Relaxed surfaces of Fe3B (I-4)

Miller indices refer to the conventional cell with roughly a = 8.6 Å, c = 4.2 Å. A slab's termination, or an adsorbate's site, needn't be the most stable one. Unless it was free, the lattice is the bulk crystal's, which may come from another functional.

A (101) slab (12 B and 36 Fe atoms, net moment 89.7 μB), relaxed in r2SCAN with the first 24 atoms held:
48
Lattice="6.4482 0 0 0.7061 6.4094 0 0 0 25.0577" pbc="T T F"
B 6.299 0.403 5.968
Fe 1.158 2.099 6.021
Fe 2.563 6.124 6.316
Fe 0.587 4.702 6.5
Fe 5.171 6.209 6.738
Fe 5.129 2.124 6.759
Fe 2.985 3.75 7.001
B 5.148 4.2 7.384
Fe 2.804 1.534 7.829
Fe 0.327 0.527 8.011
Fe 0.593 3.01 8.215
B 1.716 4.896 8.298
Fe 3.723 5.481 8.527
B 4.698 0.837 8.556
Fe 4.673 2.993 9.059
Fe 6.127 5.253 9.075
B 1.367 1.624 9.643
Fe 2.489 3.43 9.749
Fe 3.377 0.912 10.193
Fe 1.957 5.927 10.234
Fe 5.863 1.079 10.395
Fe 6.584 3.414 10.668
Fe 4.383 4.921 10.921
B 6.542 5.461 11.226
Fe 4.196 2.754 11.705
Fe 1.765 1.801 11.788
Fe 2.02 4.289 12.083
B 3.111 6.167 12.085
B 6.103 2.09 12.326
Fe 4.428 0.329 12.389
Fe 0.37 0.129 12.824
Fe 6.103 4.266 12.921
B 2.811 2.85 13.426
Fe 3.93 4.666 13.612
Fe 4.83 2.136 14.037
Fe 2.629 0.722 14.056
Fe 0.857 2.441 14.15
Fe 1.643 4.754 14.544
Fe 5.77 6.155 14.798
B 0.603 0.441 14.896
Fe 5.678 3.947 15.52
Fe 3.132 3.084 15.56
B 3.824 1.121 15.792
Fe 3.749 5.539 16.034
B 1.089 3.259 16.124
Fe 5.837 1.642 16.276
Fe 1.772 1.247 16.358
Fe 1.05 5.525 16.633

A (101) slab with S added as an adsorbate (12 B, 36 Fe and 1 S atoms, net moment 90 μB), relaxed in r2SCAN with the first 24 atoms held:
49
Lattice="6.4482 0 0 0.7061 6.4094 0 0 0 25.0577" pbc="T T F"
Fe 1.073 5.505 5.909
Fe 1.781 1.263 6.166
Fe 5.84 1.637 6.276
B 1.078 3.261 6.416
Fe 3.726 5.555 6.545
B 3.828 1.125 6.76
Fe 3.129 3.089 6.985
Fe 5.667 3.954 7.035
B 0.647 0.411 7.621
Fe 5.782 6.161 7.755
Fe 1.627 4.728 8.014
Fe 0.849 2.42 8.383
Fe 2.646 0.736 8.508
Fe 4.816 2.143 8.515
Fe 3.917 4.677 8.948
B 2.795 2.867 9.119
Fe 6.083 4.249 9.643
Fe 0.404 0.118 9.692
Fe 4.452 0.325 10.185
B 6.096 2.076 10.21
Fe 2.014 4.289 10.491
B 3.128 6.188 10.475
Fe 1.754 1.816 10.753
Fe 4.178 2.749 10.842
B 6.537 5.467 11.326
Fe 4.376 4.913 11.632
Fe 6.595 3.417 11.896
Fe 5.863 1.092 12.131
Fe 1.946 5.921 12.307
Fe 3.361 0.894 12.37
Fe 2.503 3.426 12.824
B 1.368 1.632 12.908
Fe 4.679 2.987 13.492
Fe 6.12 5.254 13.487
B 4.716 0.838 13.977
Fe 3.734 5.434 14.053
Fe 0.59 3.01 14.339
B 1.735 4.887 14.29
Fe 0.346 0.517 14.518
Fe 2.779 1.536 14.628
B 5.169 4.198 15.172
Fe 2.993 3.718 15.641
Fe 5.196 2.149 15.841
Fe 5.172 6.226 15.842
Fe 0.578 4.701 16.07
Fe 2.57 6.144 16.249
B 6.339 0.383 16.555
Fe 1.078 2.128 16.591
S 3.261 1.586 17.005

A (101) slab with S added as an adsorbate (12 B, 36 Fe and 1 S atoms, net moment 89.8 μB), relaxed in r2SCAN with the first 24 atoms held:
49
Lattice="6.4482 0 0 0.7061 6.4094 0 0 0 25.0577" pbc="T T F"
Fe 1.073 5.505 5.909
Fe 1.781 1.263 6.166
Fe 5.84 1.637 6.276
B 1.078 3.261 6.416
Fe 3.726 5.555 6.545
B 3.828 1.125 6.76
Fe 3.129 3.089 6.985
Fe 5.667 3.954 7.035
B 0.647 0.411 7.621
Fe 5.782 6.161 7.755
Fe 1.627 4.728 8.014
Fe 0.849 2.42 8.383
Fe 2.646 0.736 8.508
Fe 4.816 2.143 8.515
Fe 3.917 4.677 8.948
B 2.795 2.867 9.119
Fe 6.083 4.249 9.643
Fe 0.404 0.118 9.692
Fe 4.452 0.325 10.185
B 6.096 2.076 10.21
Fe 2.014 4.289 10.491
B 3.128 6.188 10.475
Fe 1.754 1.816 10.753
Fe 4.178 2.749 10.842
B 6.538 5.471 11.325
Fe 4.379 4.915 11.631
Fe 6.591 3.422 11.895
Fe 5.866 1.094 12.147
Fe 1.949 5.922 12.289
Fe 3.368 0.915 12.368
Fe 2.495 3.413 12.832
B 1.372 1.621 12.922
Fe 4.667 3.003 13.487
Fe 6.13 5.277 13.488
B 4.71 0.865 13.982
Fe 3.702 5.486 14.019
B 1.704 4.901 14.242
Fe 0.568 3.013 14.333
Fe 0.368 0.535 14.559
Fe 2.785 1.497 14.728
B 5.115 4.231 15.137
Fe 3.004 3.714 15.507
Fe 5.118 2.159 15.791
Fe 5.135 6.254 15.793
Fe 6.961 4.74 16.055
Fe 2.502 6.03 16.362
B 6.249 0.451 16.553
Fe 1.158 2.047 16.57
S 2.029 3.932 17.581

A (101) slab (12 B and 36 Fe atoms, net moment 90 μB), relaxed in r2SCAN with the first 24 atoms held:
48
Lattice="6.4482 0 0 0.7061 6.4094 0 0 0 25.0577" pbc="T T F"
Fe 1.073 5.505 5.909
Fe 1.781 1.263 6.166
Fe 5.84 1.637 6.276
B 1.078 3.261 6.416
Fe 3.726 5.555 6.545
B 3.828 1.125 6.76
Fe 3.129 3.089 6.985
Fe 5.667 3.954 7.035
B 0.647 0.411 7.621
Fe 5.782 6.161 7.755
Fe 1.627 4.728 8.014
Fe 0.849 2.42 8.383
Fe 2.646 0.736 8.508
Fe 4.816 2.143 8.515
Fe 3.917 4.677 8.948
B 2.795 2.867 9.119
Fe 6.083 4.249 9.643
Fe 0.404 0.118 9.692
Fe 4.452 0.325 10.185
B 6.096 2.076 10.21
Fe 2.014 4.289 10.491
B 3.128 6.188 10.475
Fe 1.754 1.816 10.753
Fe 4.178 2.749 10.842
B 6.539 5.464 11.322
Fe 4.379 4.918 11.632
Fe 6.598 3.413 11.898
Fe 5.858 1.086 12.134
Fe 1.947 5.923 12.291
Fe 3.364 0.914 12.378
Fe 2.509 3.416 12.824
B 1.372 1.629 12.925
Fe 4.69 2.987 13.502
Fe 6.124 5.255 13.481
B 4.699 0.837 13.999
Fe 3.724 5.48 14.026
B 1.718 4.9 14.252
Fe 0.606 3.017 14.352
Fe 0.325 0.534 14.537
Fe 2.807 1.537 14.737
B 5.155 4.198 15.177
Fe 2.992 3.757 15.563
Fe 5.134 2.12 15.794
Fe 5.167 6.205 15.821
Fe 0.593 4.708 16.054
Fe 2.563 6.131 16.237
Fe 1.16 2.103 16.542
B 6.298 0.404 16.587
